Relaxed structures: I-42m Cu2CdGeSe4(103) on Fm-3m Rb2Te(111)

2 cells of Cu2CdGeSe4(103) on 4 of Rb2Te(111), with [010] along [10-1]; the film is strained by +4.3% and +1.5% in the plane and −2.9% along its normal. The learned potential PET-MAD placed the film on the substrate, for up to three pairs of terminations. DFT then relaxed up to 6 Å on each side of the interface, with the rest of the substrate held and the rest of the film rigid, and the same atoms of each slab alone.

The interface (16 Cd, 32 Cu, 16 Ge, 32 Rb, 64 Se and 16 Te atoms), relaxed in r2SCAN+rVV10:
176
Lattice="6.0023 0 0 0 20.7924 0 0 0 56" pbc="T T F"
Rb 6 3.47 6.88
Rb 2.999 8.668 6.88
Rb 6 13.866 6.88
Rb 2.999 19.064 6.88
Te 6 0.004 8.062
Te 2.999 5.203 8.062
Te 6 10.401 8.062
Te 2.999 15.599 8.062
Rb 3.005 1.74 9.328
Rb 0.004 6.938 9.328
Rb 3.005 12.136 9.328
Rb 0.004 17.334 9.328
Rb 0 0 11.764
Rb 3.001 5.198 11.764
Rb 0 10.396 11.764
Rb 3.001 15.594 11.764
Te 3.001 1.733 12.989
Te 0 6.931 12.989
Te 3.001 12.129 12.989
Te 0 17.327 12.989
Rb 0 3.465 14.214
Rb 3.001 8.664 14.214
Rb 0 13.862 14.214
Rb 3.001 19.06 14.214
Rb 3.001 1.733 16.665
Rb 0 6.931 16.665
Rb 3.001 12.129 16.665
Rb 0 17.327 16.665
Te 0 3.465 17.89
Te 3.001 8.664 17.89
Te 0 13.862 17.89
Te 3.001 19.06 17.89
Rb 0 0 19.115
Rb 3.001 5.198 19.115
Rb 0 10.396 19.115
Rb 3.001 15.594 19.115
Rb 3.186 18.855 21.558
Rb 5.706 3.405 21.729
Rb 2.657 8.781 21.673
Rb 0.339 14.007 21.788
Te 0.139 20.659 22.519
Te 2.471 5.342 22.845
Te 5.63 10.593 22.892
Te 3.485 15.572 22.986
Rb 3.073 1.312 23.567
Rb 2.749 12.016 24.162
Rb 5.438 7.107 24.266
Rb 0.516 17.894 24.795
Cu 4.582 15.129 25.174
Cu 2.224 4.995 25.321
Se 0.592 13.938 25.686
Se 4.029 3.483 25.825
Cd 5.729 11.371 25.892
Se 3.912 19.907 26.226
Se 1.287 9.348 26.325
Cd 2.982 1.361 27.135
Se 0.805 5.703 27.121
Se 3.534 16.111 27.113
Cu 2.715 18.314 27.391
Cu 5.897 7.91 27.489
Ge 2.157 14.134 27.547
Ge 5.42 3.795 27.703
Se 3.653 12.186 27.871
Se 0.575 1.724 28.209
Cu 5.137 20.495 28.213
Cu 2.24 10.262 28.3
Se 3.945 8.447 28.695
Se 0.793 18.738 28.703
Cd 5.29 16.502 29.114
Cd 2.442 6.304 29.195
Se 3.932 4.098 29.584
Se 0.894 14.421 29.581
Cu 5.19 12.657 29.712
Cu 2.333 2.256 29.827
Se 3.654 0.22 30.119
Se 0.659 10.713 30.085
Ge 5.344 8.76 30.629
Ge 2.263 19.082 30.605
Se 0.665 6.789 31.148
Se 3.666 17.185 31.148
Cu 5.338 4.769 31.401
Cu 2.337 15.165 31.401
Se 0.915 2.946 31.693
Se 3.917 13.342 31.693
Cd 5.337 0.801 32.12
Cd 2.336 11.197 32.12
Se 3.92 9.057 32.554
Se 0.919 19.454 32.554
Cu 2.338 7.234 32.851
Cu 5.339 17.63 32.851
Se 3.659 5.211 33.099
Se 0.658 15.607 33.099
Ge 2.314 3.258 33.628
Ge 5.315 13.654 33.628
Se 3.666 1.312 34.159
Se 0.665 11.708 34.159
Cu 5.338 9.688 34.412
Cu 2.337 20.084 34.412
Se 0.915 7.865 34.704
Se 3.917 18.262 34.704
Cd 5.337 5.721 35.131
Cd 2.336 16.117 35.131
Se 0.919 3.581 35.565
Se 3.92 13.977 35.565
Cu 5.339 1.757 35.862
Cu 2.338 12.153 35.862
Se 3.659 10.13 36.109
Se 0.658 20.526 36.109
Ge 2.314 8.177 36.639
Ge 5.315 18.574 36.639
Se 3.666 6.231 37.17
Se 0.665 16.628 37.17
Cu 2.337 4.211 37.423
Cu 5.338 14.608 37.423
Se 3.917 2.389 37.715
Se 0.915 12.785 37.715
Cd 2.336 0.244 38.142
Cd 5.337 10.64 38.142
Se 0.919 8.5 38.576
Se 3.92 18.897 38.576
Cu 5.339 6.677 38.873
Cu 2.338 17.073 38.873
Se 0.658 4.654 39.12
Se 3.659 15.05 39.12
Ge 5.315 2.701 39.65
Ge 2.314 13.097 39.65
Se 0.665 0.755 40.181
Se 3.666 11.151 40.181
Cu 2.337 9.131 40.434
Cu 5.338 19.527 40.434
Se 3.917 7.308 40.726
Se 0.915 17.704 40.726
Cd 2.336 5.163 41.152
Cd 5.337 15.56 41.152
Se 3.92 3.024 41.587
Se 0.919 13.42 41.587
Cu 2.338 1.2 41.884
Cu 5.339 11.596 41.884
Se 0.658 9.573 42.131
Se 3.659 19.969 42.131
Ge 5.315 7.62 42.66
Ge 2.314 18.017 42.66
Se 0.665 5.674 43.191
Se 3.666 16.071 43.191
Cu 5.338 3.654 43.445
Cu 2.337 14.05 43.445
Se 0.915 1.832 43.736
Se 3.917 12.228 43.736
Cd 2.314 10.119 44.177
Cd 5.315 20.515 44.177
Se 3.903 7.968 44.579
Se 0.902 18.364 44.579
Cu 2.311 6.155 44.922
Cu 5.312 16.551 44.922
Se 3.653 4.142 45.124
Se 0.652 14.538 45.124
Ge 2.301 2.218 45.681
Ge 5.302 12.614 45.681
Se 3.624 0.249 46.197
Se 0.623 10.646 46.197
Cu 5.221 8.683 46.47
Cu 2.22 19.079 46.47
Se 0.825 6.843 46.736
Se 3.826 17.239 46.736
Cd 5.383 4.53 47.184
Cd 2.382 14.926 47.184
Cu 5.673 0.545 47.268
Cu 2.672 10.941 47.268
Se 0.978 2.471 47.636
Se 3.979 12.867 47.636
Ge 2.763 7.041 48.033
Ge 5.764 17.437 48.033
Se 3.719 9.113 48.316
Se 0.718 19.51 48.316
Se 3.625 5.242 49.08
Se 0.624 15.638 49.08

The strained slab of I-42m Cu2CdGeSe4(103) alone (16 Cd, 32 Cu, 16 Ge and 64 Se atoms), relaxed in r2SCAN+rVV10:
128
Lattice="6.0023 0 0 0 20.7924 0 0 0 38.4" pbc="T T F"
Se 3.961 3.44 7.513
Se 0.96 13.835 7.513
Se 1.126 9.544 7.921
Se 4.126 19.941 7.923
Cu 2.29 4.776 8.225
Cu 5.291 15.171 8.225
Cd 2.797 1.238 8.554
Cd 5.798 11.632 8.554
Se 0.468 5.892 8.937
Se 3.469 16.287 8.937
Cu 5.645 8.32 9.118
Cu 2.644 18.713 9.118
Ge 5.316 3.806 9.445
Ge 2.314 14.202 9.445
Se 0.567 1.775 9.936
Se 3.568 12.171 9.936
Cu 2.043 10.168 10.018
Cu 5.047 20.563 10.019
Se 3.79 8.44 10.506
Se 0.789 18.835 10.507
Cd 2.312 6.218 10.922
Cd 5.313 16.614 10.922
Se 3.892 4.076 11.382
Se 0.89 14.472 11.382
Cu 2.259 2.272 11.601
Cu 5.259 12.667 11.601
Se 3.625 0.273 11.922
Se 0.624 10.669 11.923
Ge 5.258 8.727 12.414
Ge 2.257 19.123 12.414
Se 0.64 6.804 12.958
Se 3.641 17.2 12.958
Cu 5.313 4.784 13.211
Cu 2.312 15.18 13.211
Se 0.891 2.961 13.503
Se 3.892 13.357 13.503
Cd 5.312 0.816 13.93
Cd 2.311 11.212 13.93
Se 3.895 9.073 14.365
Se 0.894 19.469 14.365
Cu 2.313 7.249 14.661
Cu 5.314 17.645 14.661
Se 3.634 5.226 14.909
Se 0.633 15.622 14.909
Ge 2.289 3.273 15.438
Ge 5.29 13.669 15.438
Se 3.641 1.327 15.969
Se 0.64 11.723 15.969
Cu 5.313 9.703 16.222
Cu 2.312 20.099 16.222
Se 0.891 7.88 16.514
Se 3.892 18.277 16.514
Cd 5.312 5.736 16.941
Cd 2.311 16.132 16.941
Se 0.894 3.596 17.375
Se 3.895 13.992 17.375
Cu 5.314 1.772 17.672
Cu 2.313 12.168 17.672
Se 3.634 10.145 17.92
Se 0.633 20.541 17.92
Ge 2.289 8.193 18.449
Ge 5.29 18.589 18.449
Se 3.641 6.247 18.98
Se 0.64 16.643 18.98
Cu 2.312 4.226 19.233
Cu 5.313 14.623 19.233
Se 3.892 2.404 19.525
Se 0.891 12.8 19.525
Cd 2.311 0.259 19.952
Cd 5.312 10.655 19.952
Se 0.894 8.515 20.386
Se 3.895 18.912 20.386
Cu 5.314 6.692 20.683
Cu 2.313 17.088 20.683
Se 0.633 4.669 20.93
Se 3.634 15.065 20.93
Ge 5.29 2.716 21.46
Ge 2.289 13.112 21.46
Se 0.64 0.77 21.991
Se 3.641 11.166 21.991
Cu 2.312 9.146 22.244
Cu 5.313 19.542 22.244
Se 3.892 7.323 22.536
Se 0.891 17.72 22.536
Cd 2.311 5.179 22.962
Cd 5.312 15.575 22.962
Se 3.895 3.039 23.397
Se 0.894 13.435 23.397
Cu 2.313 1.215 23.694
Cu 5.314 11.611 23.694
Se 0.633 9.588 23.941
Se 3.634 19.984 23.941
Ge 5.29 7.635 24.471
Ge 2.289 18.032 24.471
Se 0.64 5.689 25.001
Se 3.641 16.086 25.001
Cu 5.313 3.669 25.255
Cu 2.312 14.066 25.255
Se 0.891 1.847 25.547
Se 3.892 12.243 25.547
Cd 2.289 10.134 25.987
Cd 5.29 20.53 25.987
Se 3.878 7.983 26.389
Se 0.877 18.379 26.389
Cu 2.286 6.17 26.732
Cu 5.287 16.566 26.732
Se 3.628 4.157 26.934
Se 0.627 14.553 26.934
Ge 2.276 2.233 27.491
Ge 5.277 12.629 27.491
Se 3.599 0.264 28.007
Se 0.598 10.661 28.007
Cu 5.196 8.698 28.28
Cu 2.195 19.094 28.28
Se 0.8 6.858 28.546
Se 3.801 17.254 28.546
Cd 5.359 4.545 28.994
Cd 2.357 14.941 28.994
Cu 5.648 0.56 29.078
Cu 2.647 10.956 29.078
Se 0.953 2.486 29.446
Se 3.954 12.883 29.446
Ge 2.738 7.056 29.843
Ge 5.739 17.453 29.843
Se 3.695 9.129 30.126
Se 0.693 19.525 30.126
Se 3.6 5.257 30.89
Se 0.599 15.653 30.89

The interface (16 Cd, 32 Cu, 16 Ge, 32 Rb, 64 Se and 16 Te atoms), relaxed in r2SCAN+rVV10:
176
Lattice="6.0023 0 0 0 20.7924 0 0 0 56" pbc="T T F"
Rb 6 3.47 6.803
Rb 2.999 8.668 6.803
Rb 6 13.866 6.803
Rb 2.999 19.064 6.803
Te 6 0.004 7.985
Te 2.999 5.203 7.985
Te 6 10.401 7.985
Te 2.999 15.599 7.985
Rb 3.005 1.74 9.252
Rb 0.004 6.938 9.252
Rb 3.005 12.136 9.252
Rb 0.004 17.334 9.252
Rb 0 0 11.687
Rb 3.001 5.198 11.687
Rb 0 10.396 11.687
Rb 3.001 15.594 11.687
Te 3.001 1.733 12.912
Te 0 6.931 12.912
Te 3.001 12.129 12.912
Te 0 17.327 12.912
Rb 0 3.465 14.137
Rb 3.001 8.664 14.137
Rb 0 13.862 14.137
Rb 3.001 19.06 14.137
Rb 3.001 1.733 16.588
Rb 0 6.931 16.588
Rb 3.001 12.129 16.588
Rb 0 17.327 16.588
Te 0 3.465 17.813
Te 3.001 8.664 17.813
Te 0 13.862 17.813
Te 3.001 19.06 17.813
Rb 0 0 19.038
Rb 3.001 5.198 19.038
Rb 0 10.396 19.038
Rb 3.001 15.594 19.038
Rb 3.173 8.737 21.398
Rb 0.073 13.862 21.382
Rb 0.121 3.521 21.791
Te 0.185 10.429 22.507
Te 3.192 5.471 22.629
Rb 2.122 18.706 22.73
Te 3.07 15.295 22.855
Te 4.457 0.461 23.629
Rb 3.178 11.787 23.63
Rb 0.304 7.258 24.072
Rb 0.073 15.267 25.065
Rb 3.249 3.383 25.332
Se 0.522 18.727 25.737
Se 3.321 8.453 25.858
Ge 5.309 20.727 25.979
Se 0.57 1.895 26.606
Se 3.412 12.307 26.852
Se 0.758 5.651 27.307
Ge 2.616 10.118 27.339
Se 3.715 16.234 27.341
Cu 5.531 3.66 27.743
Cd 5.086 7.664 27.724
Cu 2.515 14.266 27.747
Cd 2.187 18.459 27.71
Se 3.838 20.521 27.993
Se 0.376 10.05 28.102
Cu 2.136 1.398 28.331
Cu 5.086 12.046 28.529
Se 0.426 13.998 28.742
Se 3.45 3.448 28.795
Ge 5.118 15.991 29.243
Ge 2.143 5.447 29.266
Se 3.443 7.417 29.818
Cu 2.068 9.508 29.773
Se 0.513 17.865 29.794
Cu 5.13 19.868 29.93
Se 0.797 0.824 30.278
Se 3.704 11.285 30.376
Cd 2.171 13.491 30.741
Cd 5.244 2.927 30.762
Se 0.745 5.127 31.191
Se 3.783 15.569 31.204
Cu 5.2 6.946 31.458
Cu 2.199 17.343 31.458
Se 0.519 8.97 31.706
Se 3.52 19.366 31.706
Ge 2.175 0.526 32.235
Ge 5.176 10.922 32.235
Se 3.527 2.472 32.766
Se 0.526 12.868 32.766
Cu 2.198 4.492 33.019
Cu 5.199 14.888 33.019
Se 3.778 6.315 33.311
Se 0.777 16.711 33.311
Cd 2.197 8.459 33.738
Cd 5.198 18.856 33.738
Se 0.78 0.203 34.172
Se 3.781 10.599 34.172
Cu 5.2 2.027 34.469
Cu 2.199 12.423 34.469
Se 0.519 4.05 34.717
Se 3.52 14.446 34.717
Ge 5.176 6.003 35.246
Ge 2.175 16.399 35.246
Se 0.526 7.949 35.777
Se 3.527 18.345 35.777
Cu 5.199 9.969 36.03
Cu 2.198 20.365 36.03
Se 3.778 1.395 36.322
Se 0.777 11.791 36.322
Cd 2.197 3.54 36.748
Cd 5.198 13.936 36.748
Se 3.781 5.68 37.183
Se 0.78 16.076 37.183
Cu 2.199 7.503 37.48
Cu 5.2 17.9 37.48
Se 3.52 9.527 37.727
Se 0.519 19.923 37.727
Ge 5.176 1.083 38.257
Ge 2.175 11.479 38.257
Se 0.526 3.029 38.788
Se 3.527 13.425 38.788
Cu 5.199 5.049 39.041
Cu 2.198 15.445 39.041
Se 0.777 6.872 39.333
Se 3.778 17.268 39.333
Cd 5.198 9.017 39.759
Cd 2.197 19.413 39.759
Se 3.781 0.76 40.194
Se 0.78 11.156 40.194
Cu 2.199 2.584 40.491
Cu 5.2 12.98 40.491
Se 3.52 4.607 40.738
Se 0.519 15.003 40.738
Ge 2.175 6.56 41.267
Ge 5.176 16.956 41.267
Se 3.527 8.506 41.798
Se 0.526 18.902 41.798
Cu 5.199 0.13 42.052
Cu 2.198 10.526 42.052
Se 0.777 1.952 42.343
Se 3.778 12.348 42.343
Cd 5.198 4.097 42.77
Cd 2.197 14.493 42.77
Se 0.78 6.237 43.205
Se 3.781 16.633 43.205
Cu 5.2 8.061 43.501
Cu 2.199 18.457 43.501
Se 0.519 10.084 43.749
Se 3.52 20.48 43.749
Ge 2.175 1.64 44.278
Ge 5.176 12.036 44.278
Se 3.534 3.57 44.782
Se 0.533 13.966 44.782
Cu 2.147 5.551 45.118
Cu 5.149 15.948 45.118
Se 3.774 7.361 45.326
Se 0.773 17.757 45.326
Cd 2.234 9.529 45.761
Cd 5.235 19.925 45.761
Se 0.714 1.337 46.185
Se 3.715 11.734 46.185
Cu 4.952 3.052 46.693
Cu 1.951 13.448 46.693
Se 0.463 5.066 46.787
Se 3.464 15.463 46.787
Ge 5.214 7.1 47.253
Ge 2.213 17.496 47.253
Cu 2.574 1.183 47.588
Cu 5.575 11.579 47.588
Se 0.393 9.172 47.746
Se 3.394 19.568 47.746
Cd 2.692 4.553 48.186
Cd 5.693 14.95 48.186
Cu 2.219 8.062 48.463
Cu 5.22 18.458 48.463
Se 4.019 2.451 48.789
Se 1.018 12.847 48.789
Se 3.891 6.743 49.202
Se 0.89 17.14 49.202

The strained slab of I-42m Cu2CdGeSe4(103) alone (16 Cd, 32 Cu, 16 Ge and 64 Se atoms), relaxed in r2SCAN+rVV10:
128
Lattice="6.0023 0 0 0 20.7924 0 0 0 38.4" pbc="T T F"
Se 3.494 8.569 7.529
Se 0.492 18.964 7.528
Se 0.577 2.041 8.299
Se 3.578 12.438 8.298
Ge 2.618 10.361 8.577
Ge 5.619 20.756 8.576
Se 0.832 5.796 8.94
Se 3.833 16.192 8.939
Cu 5.528 3.863 9.327
Cu 2.527 14.26 9.326
Cd 5.249 7.85 9.406
Cd 2.247 18.246 9.405
Se 0.668 10.176 9.861
Se 3.669 20.571 9.861
Cu 2.076 1.625 10.129
Cu 5.077 12.022 10.128
Se 3.483 3.577 10.406
Se 0.482 13.974 10.406
Ge 2.155 5.551 10.9
Ge 5.156 15.947 10.9
Se 3.519 7.467 11.462
Se 0.518 17.863 11.462
Cu 2.152 9.478 11.652
Cu 5.153 19.874 11.652
Se 0.753 0.892 12.019
Se 3.754 11.289 12.019
Cd 5.19 3.063 12.425
Cd 2.188 13.459 12.425
Se 0.793 5.177 12.859
Se 3.794 15.573 12.859
Cu 5.199 6.954 13.148
Cu 2.198 17.35 13.148
Se 0.518 8.977 13.396
Se 3.519 19.373 13.396
Ge 2.174 0.533 13.925
Ge 5.175 10.93 13.925
Se 3.526 2.479 14.456
Se 0.525 12.876 14.456
Cu 2.197 4.499 14.709
Cu 5.198 14.895 14.709
Se 3.777 6.322 15.001
Se 0.775 16.718 15.001
Cd 2.196 8.467 15.428
Cd 5.197 18.863 15.428
Se 0.779 0.21 15.862
Se 3.78 10.607 15.862
Cu 5.199 2.034 16.159
Cu 2.198 12.43 16.159
Se 0.518 4.057 16.406
Se 3.519 14.453 16.406
Ge 5.175 6.01 16.936
Ge 2.174 16.406 16.936
Se 0.525 7.956 17.467
Se 3.526 18.352 17.467
Cu 5.198 9.976 17.72
Cu 2.197 20.372 17.72
Se 3.777 1.402 18.012
Se 0.775 11.799 18.012
Cd 2.196 3.547 18.438
Cd 5.197 13.943 18.438
Se 3.78 5.687 18.873
Se 0.779 16.083 18.873
Cu 2.198 7.511 19.17
Cu 5.199 17.907 19.17
Se 3.519 9.534 19.417
Se 0.518 19.93 19.417
Ge 5.175 1.09 19.947
Ge 2.174 11.487 19.947
Se 0.525 3.036 20.477
Se 3.526 13.433 20.477
Cu 5.198 5.056 20.731
Cu 2.197 15.453 20.731
Se 0.775 6.879 21.023
Se 3.777 17.275 21.023
Cd 5.197 9.024 21.449
Cd 2.196 19.42 21.449
Se 3.78 0.767 21.884
Se 0.779 11.164 21.884
Cu 2.198 2.591 22.18
Cu 5.199 12.987 22.18
Se 3.519 4.614 22.428
Se 0.518 15.011 22.428
Ge 2.174 6.567 22.957
Ge 5.175 16.963 22.957
Se 3.526 8.513 23.488
Se 0.525 18.909 23.488
Cu 5.198 0.137 23.741
Cu 2.197 10.533 23.741
Se 0.775 1.959 24.033
Se 3.777 12.356 24.033
Cd 5.197 4.104 24.46
Cd 2.196 14.501 24.46
Se 0.779 6.244 24.895
Se 3.78 16.64 24.895
Cu 5.199 8.068 25.191
Cu 2.198 18.464 25.191
Se 0.518 10.091 25.439
Se 3.519 20.487 25.439
Ge 2.174 1.647 25.968
Ge 5.175 12.044 25.968
Se 3.533 3.577 26.472
Se 0.532 13.974 26.472
Cu 2.146 5.559 26.808
Cu 5.148 15.955 26.808
Se 3.773 7.368 27.016
Se 0.772 17.764 27.016
Cd 2.233 9.536 27.451
Cd 5.234 19.932 27.451
Se 0.713 1.345 27.875
Se 3.714 11.741 27.875
Cu 4.951 3.059 28.383
Cu 1.95 13.455 28.383
Se 0.462 5.074 28.477
Se 3.463 15.47 28.477
Ge 5.213 7.107 28.943
Ge 2.212 17.503 28.943
Cu 2.573 1.19 29.278
Cu 5.574 11.587 29.278
Se 0.392 9.179 29.436
Se 3.393 19.576 29.436
Cd 2.691 4.561 29.876
Cd 5.692 14.957 29.876
Cu 2.218 8.069 30.153
Cu 5.219 18.465 30.153
Se 4.018 2.458 30.479
Se 1.017 12.854 30.479
Se 3.89 6.751 30.891
Se 0.889 17.147 30.891
